Relaxed structures: Fm-3m ThN(100) on P6/mmm YSi2(10-10)

5 cells of ThN(100) on 4 of YSi2(10-10), with [031] along [0001]; the film is strained by −0.3% and −2.6% in the plane and +1.3% along its normal. The learned potential PET-MAD placed the film on the substrate, for up to three pairs of terminations. DFT then relaxed up to 6 Å on each side of the interface, with the rest of the substrate held and the rest of the film rigid, and the same atoms of each slab alone.

The interface (25 N, 32 Si, 25 Th and 16 Y atoms), relaxed in r2SCAN+rVV10:
98
Lattice="7.9507 0 0 0 8.1334 0 0 0 40.32" pbc="T T F"
Si 1.988 4.065 7.435
Si 5.963 4.065 7.435
Si 1.988 8.131 7.435
Si 5.963 8.131 7.435
Y 0.001 2.034 8.52
Y 3.976 2.034 8.52
Y 0.001 6.101 8.52
Y 3.976 6.101 8.52
Si 1.989 4.065 9.713
Si 5.965 4.065 9.713
Si 1.989 8.132 9.713
Si 5.965 8.132 9.713
Si 1.989 2.03 10.914
Si 5.964 2.03 10.914
Si 1.989 6.096 10.914
Si 5.964 6.096 10.914
Y 3.974 4.066 12.115
Y 7.95 4.066 12.115
Y 3.974 8.132 12.115
Y 7.95 8.132 12.115
Si 1.988 2.033 13.23
Si 5.963 2.033 13.23
Si 1.988 6.1 13.23
Si 5.963 6.1 13.23
Si 1.988 0 14.404
Si 5.963 0 14.404
Si 1.988 4.067 14.404
Si 5.963 4.067 14.404
Y 0.011 1.996 15.499
Y 3.963 2.05 15.488
Y 0.009 6.098 15.474
Y 3.987 6.119 15.476
Si 5.953 0.07 16.716
Si 5.997 3.968 16.706
Si 1.995 4.094 16.691
Si 2.035 8.06 16.707
Si 1.955 1.993 17.754
Si 5.971 6.084 17.77
Si 2.007 6.081 17.958
Si 5.96 1.988 18.163
Y 3.951 4.151 18.837
Y 0.051 4.07 18.892
Y 0.074 7.988 18.894
Y 3.948 8.053 18.933
Si 2.252 2.164 20.02
Si 5.974 5.929 20.068
Si 1.957 6.427 20.79
Si 0.099 1.766 20.98
Th 7.345 7.325 22.513
Th 2.676 0.816 22.611
Th 5.747 2.569 22.569
Th 1.101 4.118 22.578
Th 4.268 5.761 22.608
N 0.251 1.682 22.801
N 1.829 6.542 22.754
N 5.021 0.13 22.876
N 3.489 3.351 22.937
N 6.652 4.893 22.963
N 5.832 2.505 25.087
N 1.066 4.114 25.123
N 7.432 7.386 25.132
N 2.648 0.859 25.171
N 4.24 5.752 25.183
Th 5.044 0.06 25.312
Th 0.259 1.675 25.276
Th 3.443 3.306 25.334
Th 6.63 4.943 25.326
Th 1.855 6.562 25.277
N 5.039 0.054 27.884
Th 2.654 0.868 27.884
N 0.269 1.681 27.884
Th 5.834 2.494 27.884
N 3.449 3.308 27.884
Th 1.064 4.121 27.884
N 6.629 4.934 27.884
Th 4.244 5.748 27.884
N 1.859 6.561 27.884
Th 7.424 7.374 27.884
Th 5.043 0.049 30.414
Th 0.272 1.675 30.414
Th 3.453 3.302 30.414
Th 6.633 4.929 30.414
Th 1.862 6.555 30.414
N 2.658 0.867 30.555
N 5.839 2.494 30.555
N 1.068 4.12 30.555
N 4.249 5.747 30.555
N 7.429 7.374 30.555
N 5.045 0.058 32.882
N 0.275 1.684 32.882
N 3.455 3.311 32.882
N 6.636 4.938 32.882
N 1.865 6.564 32.882
Th 2.66 0.859 32.964
Th 5.841 2.486 32.964
Th 1.07 4.113 32.964
Th 4.25 5.739 32.964
Th 7.431 7.366 32.964

The strained slab of Fm-3m ThN(100) alone (25 N and 25 Th atoms), relaxed in r2SCAN+rVV10:
50
Lattice="7.9507 0 0 0 8.1334 0 0 0 24" pbc="T T F"
N 5.037 0.018 6.816
N 0.267 1.644 6.816
N 3.447 3.271 6.816
N 6.628 4.897 6.816
N 1.857 6.524 6.816
Th 2.652 0.83 6.868
Th 5.832 2.457 6.868
Th 1.062 4.084 6.868
Th 4.242 5.71 6.868
Th 7.422 7.337 6.869
Th 5.037 0.017 9.424
N 2.652 0.83 9.367
Th 0.267 1.643 9.424
N 5.832 2.457 9.366
Th 3.447 3.27 9.424
N 1.062 4.084 9.366
Th 6.627 4.897 9.424
N 4.242 5.71 9.367
Th 1.857 6.524 9.424
N 7.422 7.337 9.367
N 5.037 0.017 11.999
Th 2.652 0.83 11.999
N 0.267 1.643 11.999
Th 5.833 2.457 11.999
N 3.447 3.27 11.999
Th 1.062 4.083 11.999
N 6.628 4.896 11.999
Th 4.242 5.71 11.999
N 1.857 6.523 11.999
Th 7.423 7.337 11.999
Th 5.041 0.011 14.529
Th 0.271 1.638 14.529
Th 3.451 3.264 14.529
Th 6.631 4.891 14.529
Th 1.861 6.518 14.529
N 2.657 0.829 14.67
N 5.837 2.456 14.67
N 1.067 4.082 14.67
N 4.247 5.709 14.67
N 7.427 7.336 14.67
N 5.044 0.02 16.997
N 0.273 1.647 16.997
N 3.454 3.273 16.997
N 6.634 4.9 16.997
N 1.863 6.527 16.997
Th 2.659 0.822 17.079
Th 5.839 2.448 17.079
Th 1.069 4.075 17.079
Th 4.249 5.702 17.079
Th 7.429 7.328 17.079
